Relaxed structures from a DFT study of Ca on Al's site in Al2O3 (R-3c)

They can include metastable forms and reference structures, such as a clean host or a free molecule. Learned potentials proposed many of the starting structures, and made any amorphous part.

A periodic cell (Al75CaO114, net moment 1 μB), relaxed in DD-r2SCAN (32.2% exact exchange):
190
Lattice="4.7188 10.8976 -4.2966 7.0782 -9.5354 -4.2966 -11.797 -1.3622 -4.2966" pbc="T T T"
O -0.742 -1.484 -11.811
O 1.542 0.079 -11.834
O -0.918 1.375 -11.809
Al -0.034 -0.005 -10.982
Al -0.009 -2.704 -10.522
Al 2.341 1.309 -10.517
Al -2.366 1.369 -10.497
O -1.657 -5.321 -9.703
O -3.829 -4.087 -9.677
O 0.922 -4.045 -9.683
O -1.648 -2.833 -9.674
O 3.082 -2.841 -9.659
O -3.999 -1.252 -9.677
O 0.71 -1.253 -9.658
O 5.436 -1.262 -9.667
O -1.45 0.002 -9.664
O -3.998 1.253 -9.67
O 0.72 1.257 -9.667
O 5.437 1.261 -9.705
O -1.634 2.837 -9.663
O 3.112 2.86 -9.747
O -3.805 4.082 -9.676
O 0.894 4.111 -9.653
O -1.65 5.341 -9.663
O 3.257 -0.026 -9.619
Al 0.022 -5.395 -8.95
Al -4.743 -5.453 -8.832
Al -2.37 -1.359 -8.835
Al 2.346 -1.378 -8.82
Al 7.074 -1.361 -8.833
Al -4.722 2.724 -8.833
Al -0.003 2.723 -8.825
Al 4.718 2.705 -8.826
Al -2.37 6.813 -8.826
Al -4.71 -8.168 -8.363
Al -2.429 -4.081 -8.405
Al 2.372 -4.095 -8.354
Al -4.727 0.008 -8.351
Al 0.001 -0.001 -8.358
Al 4.703 -0.011 -8.358
Al 9.431 0 -8.357
Al -2.36 4.082 -8.354
Al -4.731 8.18 -8.353
Al 2.365 4.108 -8.329
Ca -0.032 -8.104 -8.057
O -0.765 -4.179 -7.581
O -5.425 3.998 -7.552
O -1.073 -9.786 -7.485
O -3.064 -8.252 -7.525
O -5.448 -6.699 -7.516
O -0.898 -6.25 -7.473
O 1.43 -5.456 -7.518
O -3.326 -5.415 -7.513
O -5.463 -4.187 -7.515
O 3.998 -4.197 -7.514
O -3.089 -2.615 -7.528
O 1.626 -2.629 -7.512
O 6.35 -2.612 -7.523
O -5.627 -1.377 -7.547
O -0.911 -1.377 -7.521
O 3.799 -1.373 -7.507
O 8.516 -1.363 -7.523
O -3.077 -0.113 -7.526
O 1.628 -0.12 -7.508
O 6.347 -0.106 -7.53
O -5.44 1.484 -7.531
O -0.717 1.472 -7.523
O 3.991 1.475 -7.535
O 8.72 1.47 -7.509
O -3.266 2.724 -7.524
O 1.459 2.726 -7.538
O 6.162 2.721 -7.527
O -0.72 3.975 -7.521
O 4.003 3.974 -7.53
O 8.72 3.981 -7.504
O -3.079 5.544 -7.515
O -7.8 5.556 -7.528
O 1.631 5.564 -7.503
O -5.639 6.813 -7.526
O -0.914 6.809 -7.518
O -3.093 8.018 -7.511
Al -7.081 -6.812 -6.678
Al 2.435 -6.798 -6.676
Al -4.725 -2.713 -6.683
Al 4.72 -2.726 -6.681
Al 9.434 -2.727 -6.711
Al -2.354 1.363 -6.683
Al 2.358 1.36 -6.683
Al 7.079 1.36 -6.683
Al -0.005 5.449 -6.681
Al 4.723 5.449 -6.679
Al -4.717 5.455 -6.695
Al -2.364 9.482 -6.676
Al -2.476 -6.758 -6.622
Al 0.021 -2.673 -6.635
Al -7.081 1.362 -6.618
Al 2.413 -9.532 -6.211
Al -4.76 -5.416 -6.205
Al 4.741 -5.444 -6.21
Al -7.071 -1.353 -6.21
Al -2.362 -1.36 -6.209
Al 2.376 -1.355 -6.2
Al 7.067 -1.357 -6.214
Al -9.453 2.716 -6.236
Al -4.713 2.728 -6.225
Al 0.003 2.725 -6.206
Al 4.721 2.723 -6.204
Al -2.364 6.793 -6.206
Al 2.355 6.804 -6.199
Al 7.081 6.81 -6.201
Al 0.037 -5.425 -6.102
O -8.605 1.341 -5.451
O -6.35 2.714 -5.464
O 0.903 -6.845 -5.416
O 5.638 -6.806 -5.367
O 3.086 -5.559 -5.374
O 7.79 -5.548 -5.377
O -8.718 -3.986 -5.37
O -4.003 -3.97 -5.366
O 0.73 -3.958 -5.365
O 5.434 -3.972 -5.369
O -6.169 -2.728 -5.371
O -1.434 -2.725 -5.375
O 3.27 -2.727 -5.367
O -8.725 -1.495 -5.387
O -3.987 -1.48 -5.376
O 0.736 -1.469 -5.361
O 5.435 -1.472 -5.378
O -6.298 0.079 -5.438
O -1.616 0.105 -5.386
O 3.088 0.115 -5.376
O -3.778 1.364 -5.387
O 0.92 1.363 -5.381
O 5.633 1.362 -5.382
O -1.624 2.613 -5.373
O 3.083 2.614 -5.387
O -3.994 4.199 -5.368
O 0.725 4.2 -5.384
O 5.443 4.198 -5.384
O -1.445 5.444 -5.37
O 3.274 5.445 -5.38
O 0.718 6.704 -5.369
O 5.441 6.697 -5.382
O 3.083 8.275 -5.372
O 0.921 9.53 -5.366
O 3.116 -8.059 -5.322
O -1.643 -5.529 -5.311
Al -9.44 -0.018 -4.561
Al -4.709 0.007 -4.55
Al 4.743 -8.175 -4.52
Al -2.374 -4.064 -4.513
Al 2.379 -4.086 -4.52
Al 0.009 0.009 -4.531
Al 4.722 0.007 -4.531
Al -2.35 4.079 -4.536
Al 2.361 4.083 -4.543
Al 4.721 8.167 -4.543
Al -4.727 -2.716 -4.059
Al 4.712 -2.713 -4.058
Al -2.353 1.345 -4.058
Al 2.37 1.368 -4.055
Al 4.72 5.437 -4.059
Al 0 5.452 -4.064
Al 2.382 -6.829 -4.049
Al 0.008 -2.72 -4.03
O 1.612 2.841 -3.259
O 1.633 -5.349 -3.245
O -0.908 -4.081 -3.216
O 3.806 -4.089 -3.224
O -3.081 -2.842 -3.221
O 1.645 -2.841 -3.222
O -5.444 -1.25 -3.224
O -0.703 -1.258 -3.218
O 3.993 -1.253 -3.228
O -3.189 -0.059 -3.237
O 1.451 0.003 -3.227
O -5.144 1.238 -3.181
O -0.716 1.248 -3.226
O 4.002 1.251 -3.234
O -3.032 2.849 -3.22
O -0.902 4.097 -3.222
O 3.796 4.083 -3.242
O 1.63 5.343 -3.239
Al -2.333 -1.382 -2.384
Al 2.365 -1.361 -2.384
Al 0 2.722 -2.394
Al 0.004 -0.001 -1.908
O 0.908 -1.374 -1.087
O -1.623 -0.117 -1.06
O 0.712 1.474 -1.077

A periodic cell (Al75CaO114, charge -1), relaxed in DD-r2SCAN (32.2% exact exchange):
190
Lattice="4.7188 10.8976 -4.2966 7.0782 -9.5354 -4.2966 -11.797 -1.3622 -4.2966" pbc="T T T"
O -0.745 -1.49 -11.811
O 1.531 0.063 -11.832
O -0.923 1.371 -11.809
Al -0.04 -0.015 -10.979
Al -0.008 -2.725 -10.503
Al 2.334 1.308 -10.507
Al -2.368 1.371 -10.499
O -1.657 -5.316 -9.684
O -3.817 -4.077 -9.667
O 0.916 -4.072 -9.672
O -1.65 -2.821 -9.679
O 3.081 -2.844 -9.662
O 0.707 -1.259 -9.653
O 5.437 -1.265 -9.667
O -3.999 -1.248 -9.676
O -1.455 0.006 -9.667
O 0.712 1.249 -9.662
O -4 1.255 -9.673
O 5.436 1.262 -9.708
O -1.634 2.837 -9.664
O 3.092 2.833 -9.708
O -3.804 4.082 -9.676
O 0.904 4.096 -9.667
O -1.643 5.338 -9.665
O 3.257 -0.033 -9.614
Al -0.015 -5.429 -8.85
Al -4.719 -5.44 -8.828
Al -2.368 -1.357 -8.83
Al 2.346 -1.381 -8.816
Al 7.074 -1.363 -8.83
Al -4.724 2.725 -8.832
Al 0.001 2.727 -8.829
Al 4.718 2.724 -8.841
Al -2.369 6.807 -8.828
Al -4.711 -8.17 -8.358
Al -2.353 -4.075 -8.35
Al 2.357 -4.097 -8.358
Al -4.729 0.007 -8.351
Al -0.001 0.007 -8.355
Al 4.702 -0.004 -8.355
Al 9.43 -0.004 -8.355
Al -2.361 4.081 -8.356
Al 2.363 4.102 -8.355
Al -4.734 8.173 -8.35
Ca -0.001 -8.174 -8.085
O -5.625 -1.387 -7.556
O -5.426 3.995 -7.556
O -1.091 -9.81 -7.476
O -3.078 -8.28 -7.523
O -5.446 -6.7 -7.517
O -0.873 -6.412 -7.476
O 1.445 -5.455 -7.523
O -3.314 -5.415 -7.511
O -5.459 -4.19 -7.515
O 3.998 -4.196 -7.517
O -0.712 -4.083 -7.536
O -3.084 -2.605 -7.521
O 1.648 -2.612 -7.513
O 6.351 -2.613 -7.522
O 3.808 -1.368 -7.505
O 8.514 -1.365 -7.522
O -0.919 -1.336 -7.515
O -3.087 -0.105 -7.523
O 1.63 -0.112 -7.51
O 6.348 -0.106 -7.531
O -5.441 1.483 -7.536
O -0.721 1.481 -7.522
O 3.994 1.475 -7.528
O 8.718 1.468 -7.509
O -3.267 2.725 -7.525
O 1.452 2.727 -7.531
O 6.161 2.722 -7.528
O -0.721 3.978 -7.522
O 3.998 3.975 -7.528
O 8.717 3.982 -7.505
O -3.081 5.541 -7.515
O -7.805 5.553 -7.523
O 1.629 5.558 -7.504
O -5.641 6.805 -7.521
O -0.915 6.807 -7.517
O -3.094 8.011 -7.511
Al -7.079 -6.81 -6.681
Al -2.409 -6.775 -6.67
Al 2.415 -6.788 -6.67
Al -4.72 -2.719 -6.686
Al 0.006 -2.684 -6.682
Al 4.719 -2.726 -6.681
Al 9.431 -2.725 -6.681
Al -2.358 1.367 -6.681
Al 2.358 1.362 -6.684
Al 7.077 1.362 -6.684
Al -4.725 5.446 -6.686
Al -0.003 5.448 -6.681
Al 4.718 5.448 -6.684
Al -2.368 9.474 -6.67
Al -7.079 1.362 -6.616
Al 2.417 -9.53 -6.21
Al -4.736 -5.432 -6.207
Al -0.035 -5.402 -6.21
Al 4.741 -5.444 -6.207
Al -7.072 -1.362 -6.218
Al -2.357 -1.356 -6.207
Al 2.37 -1.36 -6.203
Al 7.073 -1.36 -6.208
Al -9.441 2.717 -6.218
Al -4.724 2.73 -6.218
Al 0.004 2.726 -6.208
Al 4.718 2.724 -6.212
Al -2.367 6.787 -6.207
Al 2.354 6.8 -6.202
Al 7.076 6.806 -6.208
O -6.276 0.06 -5.464
O -8.609 1.317 -5.465
O -6.354 2.709 -5.464
O 0.906 -6.821 -5.411
O 5.639 -6.808 -5.365
O 3.094 -5.557 -5.37
O 7.795 -5.552 -5.372
O -8.719 -3.992 -5.371
O -4.004 -3.972 -5.365
O 0.724 -3.967 -5.366
O 5.443 -3.973 -5.369
O -6.17 -2.733 -5.372
O -1.445 -2.709 -5.357
O 3.273 -2.729 -5.367
O -8.726 -1.501 -5.387
O -3.985 -1.483 -5.375
O 0.732 -1.468 -5.371
O 5.436 -1.473 -5.379
O -1.619 0.113 -5.382
O 3.086 0.111 -5.376
O -3.776 1.367 -5.387
O 0.918 1.362 -5.379
O 5.632 1.362 -5.384
O -1.623 2.618 -5.371
O 3.082 2.613 -5.384
O -3.988 4.197 -5.372
O 0.724 4.2 -5.379
O 5.44 4.196 -5.384
O -1.444 5.444 -5.369
O 3.271 5.444 -5.376
O 0.718 6.702 -5.367
O 5.438 6.696 -5.38
O 3.08 8.272 -5.371
O 0.92 9.528 -5.366
O 3.117 -8.061 -5.317
O -1.658 -5.53 -5.317
Al -9.449 -0.023 -4.553
Al -4.695 0.002 -4.553
Al 4.74 -8.175 -4.519
Al -2.37 -4.067 -4.519
Al 2.36 -4.09 -4.533
Al 0.008 0.003 -4.534
Al 4.721 0.003 -4.535
Al -2.353 4.081 -4.532
Al 2.36 4.082 -4.535
Al 4.716 8.163 -4.534
Al 2.37 -6.823 -4.058
Al -4.728 -2.719 -4.061
Al 0.005 -2.729 -4.058
Al 4.713 -2.722 -4.059
Al -2.354 1.349 -4.053
Al 2.369 1.366 -4.055
Al 4.716 5.437 -4.055
Al 0.004 5.451 -4.059
O 1.61 2.839 -3.259
O 1.635 -5.347 -3.234
O -0.913 -4.081 -3.213
O 3.804 -4.091 -3.225
O -3.087 -2.847 -3.216
O 1.642 -2.842 -3.225
O -5.448 -1.25 -3.226
O -0.698 -1.262 -3.218
O 3.993 -1.259 -3.228
O -3.181 -0.067 -3.239
O 1.451 0 -3.226
O -5.118 1.236 -3.18
O -0.715 1.248 -3.224
O 4.004 1.245 -3.239
O -3.033 2.851 -3.214
O -0.9 4.097 -3.219
O 3.793 4.081 -3.24
O 1.631 5.343 -3.229
Al -2.328 -1.389 -2.385
Al 2.361 -1.367 -2.384
Al 0.004 2.721 -2.39
Al 0.003 -0.007 -1.91
O 0.906 -1.381 -1.085
O -1.625 -0.12 -1.06
O 0.707 1.467 -1.078

A periodic cell (Al75CaO114, charge +1, net moment 2 μB), relaxed in r2SCAN:
190
Lattice="4.7594 10.9914 -4.332 7.1392 -9.6175 -4.332 -11.8986 -1.3739 -4.332" pbc="T T T"
O -0.745 -1.497 -11.908
O 1.563 0.075 -11.93
O -0.925 1.381 -11.909
Al -0.03 -0.007 -11.071
Al 0.001 -2.736 -10.603
Al 2.361 1.322 -10.592
Al -2.383 1.381 -10.579
O -1.664 -5.371 -9.767
O -3.849 -4.121 -9.752
O 0.934 -4.094 -9.762
O -1.655 -2.855 -9.758
O -4.034 -1.264 -9.756
O -4.033 1.262 -9.753
O 5.469 1.282 -9.785
O 3.13 2.874 -9.806
O -3.836 4.118 -9.759
O 3.111 -2.866 -9.741
O 0.718 -1.266 -9.736
O 5.485 -1.266 -9.75
O -1.462 0.002 -9.745
O 3.288 -0.028 -9.699
O 0.726 1.264 -9.744
O -1.645 2.862 -9.742
O 0.91 4.141 -9.737
O -1.66 5.387 -9.744
Al 0.015 -5.45 -8.991
Al -4.772 -5.496 -8.903
Al -2.389 -1.369 -8.914
Al 2.367 -1.392 -8.893
Al 7.131 -1.384 -8.899
Al -4.76 2.75 -8.916
Al 0 2.748 -8.903
Al 4.748 2.74 -8.891
Al -2.392 6.868 -8.903
Al -2.425 -4.116 -8.454
Al -4.752 -8.238 -8.424
Al 2.392 -4.128 -8.427
Al -4.766 0.007 -8.424
Al 0.006 0.001 -8.426
Al 4.736 -0.015 -8.415
Al 9.518 -0.003 -8.405
Al -2.377 4.12 -8.423
Al 2.38 4.146 -8.401
Al -4.773 8.244 -8.421
Ca 0.031 -8.212 -8.156
O -3.098 -8.339 -7.585
O -5.491 -6.755 -7.577
O -3.34 -5.465 -7.573
O 1.451 -5.517 -7.584
O -5.504 -4.226 -7.576
O -0.743 -4.17 -7.648
O 4.035 -4.234 -7.575
O 1.649 -2.65 -7.574
O -3.111 -2.635 -7.591
O 6.407 -2.635 -7.582
O -5.674 -1.387 -7.604
O -0.92 -1.377 -7.58
O 3.833 -1.385 -7.566
O 8.589 -1.374 -7.582
O -3.106 -0.114 -7.589
O 1.644 -0.12 -7.568
O 6.402 -0.105 -7.598
O -5.484 1.494 -7.597
O -0.723 1.485 -7.583
O 4.026 1.488 -7.592
O 8.794 1.481 -7.573
O -3.294 2.748 -7.591
O 6.214 2.743 -7.59
O 1.47 2.751 -7.596
O -5.47 4.029 -7.615
O -0.724 4.01 -7.582
O 4.037 4.011 -7.595
O 8.799 4.013 -7.565
O -7.867 5.603 -7.588
O -3.104 5.593 -7.579
O 1.644 5.618 -7.565
O -5.688 6.869 -7.588
O -0.923 6.869 -7.576
O -3.12 8.087 -7.577
O -1.076 -9.856 -7.542
O -0.89 -6.407 -7.533
Al 9.517 -2.748 -6.762
Al -2.376 1.377 -6.762
Al -4.756 5.501 -6.754
Al -7.139 -6.867 -6.735
Al -2.476 -6.834 -6.694
Al 2.475 -6.816 -6.697
Al -4.761 -2.746 -6.744
Al 0.02 -2.711 -6.711
Al 4.76 -2.748 -6.735
Al -7.132 1.383 -6.701
Al 2.377 1.372 -6.74
Al 7.139 1.37 -6.739
Al -0.005 5.496 -6.737
Al 4.762 5.498 -6.738
Al -2.399 9.554 -6.732
Al -4.791 -5.471 -6.251
Al 4.798 -5.481 -6.254
Al -7.144 -1.382 -6.269
Al -2.371 -1.381 -6.271
Al 7.131 -1.374 -6.257
Al -9.531 2.751 -6.28
Al -4.75 2.762 -6.285
Al 0.007 2.753 -6.259
Al -2.384 6.85 -6.257
Al 7.141 6.868 -6.251
Al 2.386 -9.643 -6.181
Al 0.011 -5.475 -6.19
Al 2.393 -1.37 -6.247
Al 4.76 2.746 -6.249
Al 2.376 6.857 -6.246
O 0.918 -6.914 -5.484
O -6.334 0.071 -5.497
O -8.663 1.347 -5.489
O -6.399 2.726 -5.506
O 3.14 -8.139 -5.362
O 5.689 -6.866 -5.411
O -1.658 -5.578 -5.364
O 3.125 -5.607 -5.409
O 7.865 -5.598 -5.417
O -8.796 -4.017 -5.417
O -4.037 -4.006 -5.408
O 0.734 -4.006 -5.416
O 5.489 -4.003 -5.411
O 3.3 -2.751 -5.41
O -6.22 -2.749 -5.411
O -1.449 -2.747 -5.417
O -8.802 -1.504 -5.429
O -4.01 -1.507 -5.429
O 0.736 -1.486 -5.407
O 5.484 -1.484 -5.42
O -1.638 0.109 -5.429
O 3.112 0.115 -5.416
O -3.815 1.379 -5.436
O 0.925 1.376 -5.422
O 5.681 1.372 -5.425
O -1.641 2.645 -5.421
O 3.109 2.636 -5.426
O -4.023 4.235 -5.414
O 0.733 4.236 -5.422
O 5.49 4.233 -5.429
O -1.453 5.496 -5.413
O 3.304 5.491 -5.423
O 0.727 6.762 -5.411
O 5.487 6.754 -5.427
O 3.105 8.346 -5.41
O 0.93 9.611 -5.413
Al 4.787 -8.244 -4.554
Al -2.392 -4.1 -4.557
Al 2.392 -4.119 -4.561
Al -9.53 -0.026 -4.581
Al -4.72 -0.033 -4.64
Al 0.014 0.007 -4.573
Al 4.762 0.003 -4.576
Al -2.37 4.134 -4.576
Al 2.385 4.119 -4.583
Al 4.762 8.234 -4.58
Al 2.405 -6.889 -4.062
Al -4.772 -2.752 -4.087
Al 0.001 -2.747 -4.075
Al 4.753 -2.741 -4.088
Al -2.346 1.41 -4.124
Al 2.39 1.376 -4.088
Al 0.006 5.498 -4.092
Al 4.763 5.487 -4.092
O 1.645 -5.398 -3.273
O 3.835 -4.124 -3.251
O 1.65 -2.866 -3.252
O 4.027 -1.264 -3.253
O -3.224 -0.021 -3.32
O 1.457 -0.001 -3.254
O -0.721 1.265 -3.256
O 4.037 1.263 -3.254
O 1.638 2.861 -3.272
O 3.832 4.12 -3.264
O 1.65 5.388 -3.259
O -0.923 -4.113 -3.241
O -3.113 -2.851 -3.245
O -0.731 -1.261 -3.249
O -5.484 -1.245 -3.249
O -5.1 1.22 -3.194
O -3.058 2.878 -3.244
O -0.906 4.131 -3.246
Al -2.352 -1.406 -2.375
Al 2.378 -1.378 -2.408
Al 0.006 2.747 -2.408
Al 0.003 0.003 -1.922
O 0.91 -1.386 -1.099
O -1.65 -0.118 -1.082
O 0.72 1.485 -1.086

A periodic cell (Al75CaO114, net moment 1 μB), relaxed in r2SCAN:
190
Lattice="4.7594 10.9914 -4.332 7.1392 -9.6175 -4.332 -11.8986 -1.3739 -4.332" pbc="T T T"
O -0.749 -1.498 -11.908
O 1.554 0.075 -11.931
O -0.928 1.386 -11.907
Al -0.036 -0.007 -11.074
Al -0.004 -2.734 -10.603
Al 2.36 1.318 -10.599
Al -2.387 1.383 -10.582
O -1.669 -5.367 -9.768
O -3.853 -4.118 -9.751
O 0.93 -4.09 -9.762
O -1.66 -2.851 -9.757
O -4.035 -1.261 -9.753
O 5.483 1.272 -9.783
O 3.13 2.874 -9.809
O -3.836 4.119 -9.756
O 3.109 -2.866 -9.74
O 0.716 -1.265 -9.736
O 5.483 -1.272 -9.747
O -1.464 0.005 -9.745
O 3.286 -0.027 -9.698
O -4.034 1.265 -9.749
O 0.724 1.266 -9.745
O -1.648 2.863 -9.743
O 0.907 4.141 -9.738
O -1.661 5.387 -9.744
Al 0.012 -5.447 -8.985
Al -4.774 -5.496 -8.906
Al -2.391 -1.365 -8.907
Al 2.367 -1.39 -8.894
Al 7.134 -1.372 -8.907
Al -0.002 2.748 -8.901
Al 4.76 2.735 -8.904
Al -4.763 2.751 -8.909
Al -2.391 6.87 -8.901
Al -2.425 -4.112 -8.452
Al -4.754 -8.239 -8.428
Al 2.389 -4.129 -8.424
Al -4.767 0.011 -8.42
Al 0.003 0.004 -8.426
Al 4.743 -0.008 -8.423
Al 9.512 0 -8.423
Al -2.38 4.118 -8.421
Al 2.384 4.144 -8.401
Al -4.773 8.247 -8.419
Ca -0.017 -8.198 -8.152
O -3.099 -8.336 -7.587
O -5.492 -6.754 -7.578
O -3.344 -5.462 -7.573
O 1.441 -5.502 -7.583
O -5.505 -4.223 -7.577
O -0.747 -4.154 -7.645
O 4.032 -4.233 -7.577
O -3.115 -2.631 -7.587
O 1.649 -2.645 -7.575
O 6.405 -2.634 -7.583
O -5.675 -1.385 -7.604
O -0.923 -1.372 -7.581
O 3.835 -1.382 -7.568
O 8.589 -1.374 -7.583
O -3.107 -0.11 -7.586
O 1.643 -0.117 -7.571
O 6.402 -0.107 -7.591
O -5.489 1.495 -7.592
O -0.724 1.488 -7.585
O 4.027 1.489 -7.594
O 8.794 1.482 -7.57
O -3.296 2.748 -7.586
O 6.215 2.746 -7.589
O 1.469 2.751 -7.597
O -5.472 4.031 -7.616
O -0.726 4.01 -7.583
O 4.036 4.01 -7.591
O 8.795 4.016 -7.566
O -7.869 5.603 -7.588
O -3.106 5.592 -7.578
O 1.644 5.612 -7.566
O -5.689 6.869 -7.587
O -0.923 6.868 -7.579
O -3.12 8.087 -7.574
O -1.085 -9.87 -7.545
O -0.898 -6.39 -7.528
Al 9.514 -2.749 -6.76
Al -4.759 5.499 -6.751
Al -7.141 -6.868 -6.736
Al 2.448 -6.853 -6.729
Al -2.477 -6.831 -6.693
Al -4.763 -2.738 -6.737
Al 0.014 -2.706 -6.712
Al 4.76 -2.749 -6.738
Al -7.146 1.384 -6.688
Al -2.375 1.377 -6.74
Al 2.378 1.373 -6.741
Al 7.139 1.373 -6.741
Al -0.005 5.496 -6.737
Al 4.761 5.497 -6.739
Al -2.387 9.564 -6.73
Al 2.431 -9.612 -6.253
Al -4.793 -5.468 -6.253
Al 4.782 -5.489 -6.258
Al -7.143 -1.378 -6.267
Al -2.381 -1.37 -6.256
Al 2.393 -1.369 -6.25
Al 7.13 -1.37 -6.261
Al -9.532 2.741 -6.281
Al 0.003 2.75 -6.255
Al 4.76 2.749 -6.255
Al -4.756 2.755 -6.272
Al -2.386 6.851 -6.256
Al 7.14 6.868 -6.253
Al 0.013 -5.471 -6.187
Al 2.374 6.863 -6.249
O 0.912 -6.895 -5.459
O -6.339 0.072 -5.497
O -8.675 1.342 -5.503
O -6.408 2.736 -5.512
O 3.142 -8.127 -5.363
O 5.687 -6.864 -5.411
O -1.662 -5.576 -5.361
O 3.114 -5.605 -5.418
O 7.862 -5.598 -5.418
O -8.794 -4.02 -5.416
O -4.038 -4.003 -5.41
O 0.731 -3.999 -5.413
O 5.485 -4.005 -5.413
O -6.224 -2.751 -5.416
O 3.3 -2.75 -5.411
O -1.452 -2.742 -5.414
O -8.801 -1.507 -5.431
O -4.022 -1.492 -5.419
O 0.739 -1.484 -5.411
O 5.484 -1.483 -5.419
O -1.632 0.11 -5.43
O 3.113 0.115 -5.42
O -3.812 1.377 -5.43
O 0.927 1.375 -5.425
O 5.681 1.375 -5.426
O -1.639 2.638 -5.416
O 3.109 2.637 -5.429
O -4.026 4.235 -5.413
O 0.73 4.238 -5.426
O 5.489 4.234 -5.428
O -1.457 5.492 -5.414
O 3.301 5.493 -5.423
O 0.724 6.762 -5.412
O 5.487 6.755 -5.427
O 3.108 8.347 -5.416
O 0.928 9.613 -5.41
Al 4.782 -8.245 -4.559
Al -2.393 -4.098 -4.554
Al 2.392 -4.122 -4.565
Al -9.527 -0.019 -4.597
Al -4.729 0.005 -4.577
Al 0.009 0.006 -4.573
Al 4.76 0.007 -4.576
Al -2.371 4.116 -4.574
Al 2.38 4.119 -4.583
Al 4.759 8.237 -4.581
Al 2.399 -6.885 -4.082
Al -4.77 -2.742 -4.089
Al 0.005 -2.745 -4.073
Al 4.753 -2.74 -4.09
Al -2.37 1.363 -4.088
Al 2.387 1.38 -4.087
Al 0.001 5.5 -4.093
Al 4.76 5.487 -4.091
O 1.648 -5.394 -3.268
O 3.838 -4.124 -3.252
O 1.656 -2.866 -3.252
O -5.493 -1.258 -3.253
O 4.027 -1.264 -3.254
O -3.215 -0.058 -3.265
O 1.463 0.002 -3.254
O -0.721 1.259 -3.252
O 4.037 1.261 -3.261
O 1.626 2.866 -3.285
O 3.826 4.122 -3.269
O 1.645 5.39 -3.26
O -0.919 -4.116 -3.243
O -3.111 -2.866 -3.246
O -0.708 -1.269 -3.246
O -5.184 1.247 -3.205
O -3.061 2.875 -3.245
O -0.91 4.133 -3.247
Al -2.352 -1.395 -2.406
Al 2.379 -1.377 -2.407
Al 0.001 2.746 -2.415
Al 0.003 -0.002 -1.923
O 0.916 -1.387 -1.096
O -1.639 -0.118 -1.07
O 0.716 1.485 -1.087
